Relaxed structures: amorphous Si25Ge21Se54

A learned potential made each cell by melting and quenching, and DFT then relaxed it at 0 K.

A cell of the glass, with its volume free (21 Ge, 54 Se and 25 Si atoms), relaxed in r2SCAN+rVV10:
100
Lattice="14.0817 0 0 0 14.0817 0 0 0 14.0817" pbc="T T T"
Si 2.599 13.912 0.195
Si 9.12 6.743 0.448
Si 2.755 8.199 0.451
Ge 0.934 3.097 0.628
Ge 12.976 7.016 0.664
Se 1.741 10.218 0.936
Se 4.942 8.151 0.971
Se 8.893 11.359 0.952
Si 10.753 12.724 1.047
Se 10.657 8.279 1.191
Se 3.406 3.149 1.595
Se 12.157 4.891 1.609
Se 1.608 6.57 1.658
Se 12.701 11.875 1.849
Se 10.123 0.532 2.069
Ge 9.382 3.557 2.205
Ge 7.678 13.943 2.211
Ge 3.045 0.81 2.438
Se 8.204 5.993 2.416
Se 7.186 2.414 2.504
Si 2.81 5.011 2.948
Si 4.612 8.087 3.226
Se 13.181 1.454 3.322
Ge 10.023 7.359 3.495
Si 12.94 13.284 3.656
Si 11.682 5.592 3.765
Se 4.784 0.153 3.862
Se 4.717 5.854 3.868
Ge 1.28 0.947 4.135
Se 6.402 9.21 4.124
Se 1.098 4.348 4.22
Se 2.932 9.269 4.195
Ge 5.471 2.518 4.298
Se 9.84 11.314 4.34
Se 0.924 12.666 4.45
Se 10.36 3.823 4.569
Ge 13.742 6.521 4.704
Ge 8.051 13.107 4.711
Si 11.202 12.907 5.211
Ge 9.204 8.863 5.524
Ge 7.942 4.431 5.669
Si 4.695 9.64 5.656
Se 9.768 0.46 5.752
Ge 6.542 1.427 6.353
Ge 1.994 1.854 6.384
Se 11.562 8.393 6.511
Se 4.563 11.738 6.571
Se 12.44 1.769 6.942
Si 13.356 5.646 6.926
Se 8.337 6.674 6.913
Ge 6.939 12.953 6.975
Se 12.429 12.107 7.098
Ge 4.331 2.379 7.16
Ge 0.187 3.332 7.21
Se 4.303 4.819 7.193
Se 4.699 8.155 7.306
Se 8 2.923 7.557
Si 10.418 6.935 7.826
Se 1.57 0.009 7.971
Se 11.425 4.908 7.969
Si 13.316 14.046 8.013
Se 7.423 10.166 8.412
Ge 4.918 10.202 8.749
Si 0.192 6.917 8.761
Se 1.317 8.947 8.81
Se 9.291 13.563 9.319
Si 3.697 4.583 9.375
Ge 11.149 11.951 9.569
Se 4.004 2.307 9.669
Se 0.2 3.288 9.666
Si 7.684 12.019 9.703
Si 1.47 5.242 9.789
Se 10.285 7.694 10.024
Se 7.238 5.895 10.063
Se 5.624 13.062 10.117
Se 12.868 13.76 10.173
Ge 1.69 1.311 10.4
Ge 12.593 7.409 10.513
Si 5.129 5.631 10.927
Si 1.178 9.382 11.109
Se 4.413 7.813 11.15
Se 2.074 11.497 11.387
Se 8.279 10.784 11.56
Se 13.053 9.446 11.685
Si 1.253 5.681 12.018
Se 13.012 5.709 12.338
Si 7.575 5.775 12.304
Si 2.404 7.727 12.273
Si 5.633 13.258 12.408
Se 2.177 3.716 12.605
Se 7.616 0.19 12.933
Se 4.139 0.846 12.874
Se 5.676 4.634 12.921
Se 11.078 13.059 12.882
Si 8.906 12.39 12.981
Se 9.532 4.931 13.166
Se 7.725 7.884 13.189
Se 5.146 11.362 13.642
Si 2.855 11.632 13.587
Se 0.575 0.715 13.917

A cell of the glass, with its volume free (21 Ge, 54 Se and 25 Si atoms), relaxed in r2SCAN+rVV10:
100
Lattice="14.1378 0 0 0 14.1378 0 0 0 14.1378" pbc="T T T"
Se 12.877 7.501 0.009
Se 9.081 6.846 0.053
Se 0.161 3.708 0.231
Se 2.017 0.237 0.403
Se 5.248 2.129 0.361
Ge 2.538 8.37 0.411
Ge 4.982 9.109 0.538
Ge 7.376 4.823 0.655
Ge 2.343 4.132 0.993
Se 7.707 11.314 1.073
Se 10.938 12.981 1.133
Se 11.349 4.187 1.44
Ge 2.823 6.399 1.837
Se 0.004 11.346 2.106
Si 9.03 8.034 2.169
Ge 6.879 9.362 2.234
Se 10.752 9.523 2.24
Si 9.589 11.523 2.293
Si 1.376 0.744 2.496
Ge 9.201 4.519 2.49
Se 13.268 1.01 2.651
Si 12.594 12.935 2.695
Se 2.526 2.746 3.037
Se 4.894 6.126 3.09
Se 0.883 6.8 3.174
Se 3.074 10.061 3.307
Se 8.305 1.067 3.409
Se 9.612 6.55 3.753
Si 1.415 11.56 3.894
Se 2.434 13.609 4.035
Se 5.992 12.751 4.078
Ge 9.345 2.955 4.395
Se 13.09 4.081 4.414
Ge 6.607 10.487 4.529
Si 9.397 12.173 4.578
Se 5.51 3.04 4.942
Si 11.717 12.582 4.858
Ge 1.179 3.713 5.005
Ge 1.801 6.039 5.208
Ge 4.096 6.798 5.23
Si 7.75 13.782 5.165
Si 3.51 9.085 5.335
Ge 11.6 2.537 5.509
Se 8.746 10.22 5.588
Se 12.441 10.663 5.91
Ge 7.647 3.599 6.126
Si 0.536 11.076 6.076
Se 7.526 6.01 6.22
Si 12.128 0.27 6.262
Se 5.177 10.127 6.448
Se 1.947 2.082 6.471
Si 4.224 2.598 6.747
Se 0.399 7.156 6.795
Si 1.636 9.081 6.759
Ge 5.393 6.122 7.254
Se 10.142 0.094 7.355
Si 6.975 0.558 7.399
Se 4.639 0.496 7.53
Se 11.297 3.722 7.552
Se 1.296 12.637 7.595
Si 13.564 13.874 8.092
Se 4.238 4.302 8.304
Si 9.893 2.138 8.435
Ge 7.556 2.726 8.402
Se 10.812 7.175 8.553
Se 7.536 9.226 8.668
Se 2.829 9.328 8.732
Se 7.442 13.047 9.009
Se 14.124 1.674 9.211
Se 13.39 9.669 9.197
Ge 6.005 7.509 9.309
Si 8.988 7.89 9.762
Se 12.371 12.864 9.774
Si 11.842 8.334 10.194
Si 1.173 9.13 10.279
Se 7.7 6.132 10.388
Si 12.484 0.854 10.585
Se 4.039 12.88 10.631
Se 10.465 1.89 10.658
Se 5.731 1.934 10.806
Si 6.156 13.815 10.751
Se 1.135 6.821 10.885
Ge 4.769 8.495 11.264
Se 10.091 9.215 11.322
Se 2.336 2.252 11.713
Ge 12.939 6.97 11.84
Ge 3.949 10.839 11.841
Se 11.541 5.056 11.953
Se 1.506 10.567 11.967
Se 4.574 5.086 12.239
Ge 3.157 7.04 12.49
Se 7.416 13.709 12.679
Se 12.947 0.765 12.835
Si 6.801 1.778 12.828
Se 6.449 8.349 12.926
Si 0.789 1.774 13.311
Se 8.526 3.166 13.306
Si 3.662 3.278 13.317
Se 4.549 11.422 14.038
Si 11.237 5.852 14.089

A cell of the glass, with its volume free (21 Ge, 54 Se and 25 Si atoms), relaxed in r2SCAN+rVV10:
100
Lattice="14.1858 0 0 0 14.1858 0 0 0 14.1858" pbc="T T T"
Se 11.526 9.355 0.315
Se 7.081 13.894 0.561
Se 13.891 6.289 0.722
Se 11.759 13.88 0.732
Ge 3.96 3.529 0.982
Se 11.9 2.93 1.33
Se 6.304 3.684 1.25
Se 3.792 12.436 1.267
Ge 1.135 0.394 1.373
Si 12.038 5.159 1.475
Si 4.486 10.289 1.505
Se 6.71 9.897 1.621
Ge 5.874 6.121 1.7
Ge 13.942 2.338 2.511
Se 8.359 6.619 2.515
Ge 1.292 10.758 3.237
Si 3.146 3.579 3.284
Se 13.939 8.688 3.254
Se 3.508 9.404 3.39
Se 9.117 12.082 3.363
Ge 6.659 13.279 3.368
Ge 1.668 6.98 3.518
Se 11.735 5.787 3.622
Se 7.758 1.329 3.715
Ge 0.872 4.346 3.698
Ge 9.594 4.523 3.717
Se 3.767 1.41 3.848
Se 10.634 8.924 4.29
Si 8.735 7.692 4.442
Ge 12.863 1.392 4.562
Se 12.498 13.204 4.617
Se 4.3 5.032 4.666
Si 9.148 10.469 5.029
Si 10.287 13.14 5.085
Se 7.251 9.239 5.227
Si 9.199 0.97 5.42
Se 10.91 2.526 5.537
Se 5.635 12.404 5.531
Ge 13.869 9.053 5.714
Se 1.062 11.131 5.787
Se 8.898 5.937 5.916
Se 1.656 7.561 6.075
Ge 3.128 9.691 6.15
Si 3.81 1.447 6.161
Se 1.028 3.981 6.263
Ge 0.182 1.691 6.52
Se 7.057 3.375 6.518
Ge 3.507 3.867 6.628
Se 9.849 11.688 6.811
Se 2.011 0.241 6.918
Si 5.557 14.14 6.936
Si 7.583 1.203 7.136
Se 12.632 6.09 7.224
Se 4.95 7.265 7.168
Si 10.449 6.37 7.635
Ge 12.751 8.416 8.056
Se 10.275 8.495 8.328
Se 12.97 1.533 8.421
Si 4.205 5.471 8.442
Se 6.868 10.391 8.473
Si 7.918 3.759 8.622
Se 10.008 4.595 9.013
Si 5.615 8.546 8.98
Se 4.635 13.531 8.99
Se 8.074 1.613 9.352
Ge 6.187 5.006 9.671
Si 5.28 11.456 9.738
Se 3.751 9.691 9.776
Se 2.257 2.108 9.862
Si 0.281 1.008 10.083
Se 2.812 6.188 10.151
Se 6.976 7.2 10.21
Se 0.813 12.946 10.215
Se 7.984 13.109 11.236
Se 11.797 11.592 11.442
Se 11.101 1.747 11.472
Se 5.55 3.818 11.604
Se 12.802 7.779 11.616
Si 3.54 4.845 11.942
Si 6.195 11.796 11.893
Si 13.29 1.728 12.008
Ge 2.003 3.077 12.043
Se 7.34 9.839 12.161
Si 13.906 12.566 12.175
Se 13.974 3.88 12.262
Se 4.049 0.352 12.495
Si 12.714 9.823 12.629
Ge 7.74 1.102 12.813
Se 0.626 10.632 13.012
Ge 9.716 12.106 12.952
Ge 10.156 0.323 13.16
Si 13.661 0.159 13.725
Se 6.854 6.697 13.672
Si 5.237 13.06 13.731
Si 12.167 7.279 13.754
Si 6.219 8.805 13.827
Se 3.948 9.194 13.762
Ge 2.688 1.69 13.989
Se 10.541 5.75 13.999
Se 3.262 5.662 14.082

A cell of the glass, with its volume free (21 Ge, 54 Se and 25 Si atoms), relaxed in r2SCAN+rVV10:
100
Lattice="13.9834 0 0 0 13.9834 0 0 0 13.9834" pbc="T T T"
Se 11.692 10.749 0.229
Si 6.067 1.227 0.671
Ge 0.987 12.631 0.652
Se 8.049 11.247 0.819
Si 3.721 1.19 0.894
Ge 9.759 9.298 0.874
Ge 12.994 0.112 1.085
Si 13.746 2.487 1.104
Si 1.608 3.992 1.303
Ge 0.559 10.282 1.455
Se 10.271 4.06 1.594
Se 9.667 0.586 1.683
Se 3.085 9.86 1.998
Se 3.56 3.124 2.11
Se 2.782 13.523 2.213
Si 7.543 1.053 2.48
Ge 4.827 11.859 2.451
Se 1.311 5.869 2.57
Se 8.114 6.511 2.681
Ge 12.241 3.379 2.789
Ge 9.198 12.191 2.899
Se 11.662 7.252 3.109
Si 8.886 4.456 3.351
Se 7.081 3.025 3.544
Se 13.291 13.684 3.514
Si 13.897 11.463 3.583
Ge 13.183 5.502 3.654
Se 7.157 13.333 3.883
Se 4.704 6.67 4.008
Se 7.079 9.611 4.085
Si 6.866 7.347 4.418
Se 0.765 8.472 4.639
Se 11.869 10.621 4.694
Si 12.503 8.45 4.84
Si 4.7 11.779 4.991
Ge 11.517 2.7 5.053
Se 9.892 4.421 5.403
Se 3.361 9.933 5.475
Se 10.482 0.563 5.736
Se 4.386 3.598 5.828
Ge 0.797 10.722 5.755
Se 1.121 2.076 5.973
Se 3.59 13.54 6.034
Ge 13.678 5.764 6.089
Si 4.159 5.87 6.07
Ge 6.416 10.578 6.259
Se 7.726 6.757 6.412
Ge 13.257 3.403 6.671
Se 6.932 1.183 6.847
Se 12.02 7.34 6.846
Se 8.641 11.572 6.891
Ge 1.943 6.385 6.96
Si 2.769 2.983 7.318
Si 4.972 0.283 7.677
Ge 5.659 6.81 7.68
Si 11.416 0.38 7.778
Ge 2.828 10.357 7.926
Si 7.731 13.344 7.921
Ge 5.077 9.189 7.973
Se 12.919 12.653 8.073
Se 1.817 8.151 8.526
Si 12.391 2.347 8.587
Se 2.165 4.65 8.69
Se 3.647 1.595 8.939
Se 10.613 3.743 9.021
Se 5.898 12.732 9.141
Se 9.592 0 9.345
Ge 10.559 9.078 9.425
Ge 6.934 6.54 9.879
Se 0.052 1.797 10.062
Si 9.29 2.266 10.088
Se 7.079 2.77 10.089
Si 13.738 13.5 10.075
Se 6.252 9.085 10.244
Se 1.731 12.445 10.513
Se 13.709 5.875 10.566
Se 12.871 9.594 10.605
Se 10.282 7.117 11.099
Se 9.473 10.744 11.159
Se 5.02 5.843 11.314
Si 12.48 7.474 11.61
Si 4.829 8.004 11.789
Se 12.254 13.29 11.792
Si 11.598 11.081 12.005
Se 2.669 8.731 12.141
Si 7.501 2.223 12.273
Se 9.78 2.245 12.3
Ge 8.732 8.695 12.526
Se 2.891 1.271 12.739
Si 2.353 12.997 12.7
Se 6.859 0.048 12.785
Si 0.017 5.3 12.772
Se 4.367 11.885 12.901
Se 12.773 3.429 13.186
Se 2.186 4.872 13.224
Ge 9.259 13.063 13.595
Se 13.115 7.229 13.748
Se 6.403 3.385 13.832
Se 5.721 8.622 13.819
Si 3.792 9.846 13.811

A cell of the glass, with its volume free (21 Ge, 54 Se and 25 Si atoms), relaxed in r2SCAN+rVV10:
100
Lattice="14.1923 0 0 0 14.1923 0 0 0 14.1923" pbc="T T T"
Se 1.781 6.288 0.158
Si 10.467 11.12 0.227
Se 8.69 7.468 0.322
Si 9.622 0.316 0.404
Ge 10.963 4.198 0.421
Si 6.626 8.422 0.406
Se 2.413 9.996 0.636
Se 12.546 10.494 0.699
Si 3.25 7.858 0.814
Se 0.478 2.799 1.046
Ge 13.272 0.85 1.23
Se 6.271 2.418 1.476
Ge 13.117 4.453 1.89
Se 3.398 13.891 2.126
Se 9.337 11.279 2.192
Ge 0.74 6.146 2.315
Ge 9.806 3.367 2.457
Se 6.155 9.133 2.49
Ge 10.09 13.612 2.603
Ge 11.363 9.285 2.651
Si 1.533 9.885 2.767
Si 4.217 7.973 2.95
Ge 2.885 2.307 3.142
Se 14.058 8.283 3.083
Si 7.727 2.387 3.28
Se 6.623 12.838 3.302
Se 0.43 11.803 3.407
Ge 12.416 14.185 3.519
Se 9.225 5.402 3.682
Si 8.214 0.169 3.897
Si 2.004 13.398 3.904
Ge 2.171 4.891 4.025
Se 4.657 5.908 3.983
Si 4.795 13.973 4.002
Ge 11.287 2.215 4.073
Ge 11.544 6.325 4.095
Se 3.142 9.413 4.314
Se 12.898 4.063 4.359
Se 1.06 1.167 4.493
Se 4.97 1.885 4.75
Se 11.91 10.444 4.794
Se 8.465 8.864 5.006
Ge 7.753 3.937 5.25
Se 3.521 12.737 5.461
Ge 9.651 2.354 5.982
Se 1.707 6.318 6.012
Si 10.578 9.04 5.965
Se 8.676 0.123 6.119
Si 3.936 6.291 6.269
Se 11.41 6.976 6.456
Se 6.428 11.522 6.773
Se 4.648 8.312 6.978
Si 7.926 9.855 6.989
Se 12.712 0.552 7.21
Se 4.459 4.401 7.402
Ge 14.175 4.104 7.803
Se 0.115 9.7 7.788
Si 11.033 1.96 7.916
Se 10.001 10.161 7.89
Se 7.86 6.263 7.998
Si 6.682 8.199 8.065
Si 6.302 4.772 8.725
Se 11.843 3.947 8.824
Se 1.536 12.917 8.838
Se 7.25 2.713 8.919
Se 1.242 2.24 9.081
Ge 5.433 11.634 9.074
Si 0.143 11.28 9.444
Si 12.409 14.124 9.413
Se 10.262 0.769 9.73
Si 0.213 5.639 9.739
Se 2.106 6.982 9.675
Si 0.417 8.495 9.694
Se 4.397 0.326 9.768
Se 12.76 7.215 10.033
Se 12.211 11.948 9.977
Se 5.817 8.88 10.149
Se 7.671 12.076 10.16
Ge 13.839 1.366 10.709
Ge 2.468 3.715 10.717
Se 5.714 5.181 10.899
Ge 2.95 12.728 10.875
Si 7.576 10.064 11.029
Si 6.542 3.048 11.097
Se 9.581 9.019 11.193
Ge 12.29 3.249 11.332
Se 0.777 10.074 11.29
Si 5.004 1.335 11.686
Se 0.278 4.561 11.792
Ge 1.386 0.237 12.115
Se 8.331 3.008 12.497
Se 3.038 2.141 12.721
Se 10.002 12.868 13.004
Se 6.166 14.112 13.054
Si 9.207 9.422 13.412
Se 7.041 10.439 13.381
Se 4.978 7.27 13.598
Se 11.388 1.746 13.932
Si 7.572 1.464 14.04
Se 0.37 13.485 14.073

A cell of the glass, with its volume free (21 Ge, 54 Se and 25 Si atoms), relaxed in r2SCAN+rVV10:
100
Lattice="14.2057 0 0 0 14.2057 0 0 0 14.2057" pbc="T T T"
Se 10.846 8.027 0.239
Ge 10.299 2.123 0.275
Ge 1.619 9.145 0.533
Se 6.591 9.212 0.5
Se 7.913 2.246 0.619
Ge 11.56 13.317 1.309
Si 7.678 0.114 1.356
Si 7.038 11.222 1.376
Ge 8.385 7.864 1.49
Ge 12.556 11.113 1.532
Ge 0.108 4.295 1.746
Se 0.882 11.231 1.673
Se 3.856 1.156 2.164
Se 2.546 4.577 2.202
Se 13.993 6.873 2.171
Se 3.278 8.322 2.36
Se 11.133 2.54 2.525
Se 5.17 11.891 2.544
Si 9.452 13.294 2.551
Si 5.72 14.136 2.662
Si 12.394 0.681 2.845
Se 8.85 11.054 2.779
Si 1.862 6.546 2.935
Se 0.415 1.105 2.986
Ge 11.891 9.662 3.429
Ge 0.241 9.929 3.899
Se 5.789 6.453 3.963
Ge 6.535 8.816 4.204
Si 3.895 1.292 4.476
Ge 2.597 9.339 4.602
Se 9.471 14.082 4.726
Se 6.056 0.682 4.807
Si 11.738 13.791 4.794
Se 13.822 4.389 4.993
Si 12.132 11.492 5.076
Si 0.654 1.022 5.288
Se 3.521 3.404 5.291
Se 2.165 6.889 5.291
Se 8.455 4.189 5.382
Se 8.534 8.109 5.462
Si 7.357 6.179 5.592
Se 2.564 13.978 5.569
Se 12.468 7.679 5.664
Se 0.139 11.508 5.714
Si 1.329 3.155 5.968
Si 0.018 6.314 6.157
Ge 4.916 9.569 6.214
Se 12.918 0.667 6.468
Se 10.723 10.843 6.817
Se 5.587 11.772 6.883
Si 7.661 3.98 7.526
Si 11.96 9.058 7.483
Se 6.584 5.976 7.753
Se 6.367 2.144 7.925
Se 9.344 14.05 8.07
Si 1.351 3.963 8.187
Se 3.866 9.058 8.329
Se 0.245 5.989 8.362
Se 3.593 4.141 8.524
Se 13.743 9.677 8.764
Si 4.589 11.193 8.874
Se 9.317 3.587 9.036
Se 10.67 7.896 8.962
Se 2.779 12.636 8.962
Si 8.258 1.535 9.085
Se 0.358 0.464 9.463
Ge 7.994 10.73 9.713
Si 0.435 2.667 9.904
Si 12.205 8.918 10.333
Ge 9.097 13.003 10.273
Se 12.575 3.457 10.418
Se 5.802 11.487 10.726
Ge 3.611 4.728 10.825
Si 1.979 13.753 10.819
Se 2.575 6.922 10.967
Ge 11.486 13.158 11.018
Se 7.837 0.722 11.147
Se 6.095 7.938 11.332
Ge 1.645 10.321 11.308
Se 5.905 4.218 11.376
Se 13.177 7.234 11.596
Ge 2.008 3.07 11.679
Ge 11.225 10.724 11.704
Se 3.284 1.083 11.972
Se 8.937 9.895 11.999
Ge 9.777 7.441 12.238
Si 4.087 7.813 12.393
Se 0.996 12.415 12.375
Si 6.231 6.08 12.648
Si 12.921 3.246 12.658
Ge 14.131 9.067 12.831
Se 0.63 4.434 13.227
Se 3.453 9.917 13.158
Ge 11.282 0.12 13.305
Se 13.483 1.218 13.454
Se 11.029 4.197 13.471
Si 12.092 9.873 13.77
Se 8.152 5.974 13.87
Se 7.423 12.743 13.902
Se 4.449 6.305 14.063
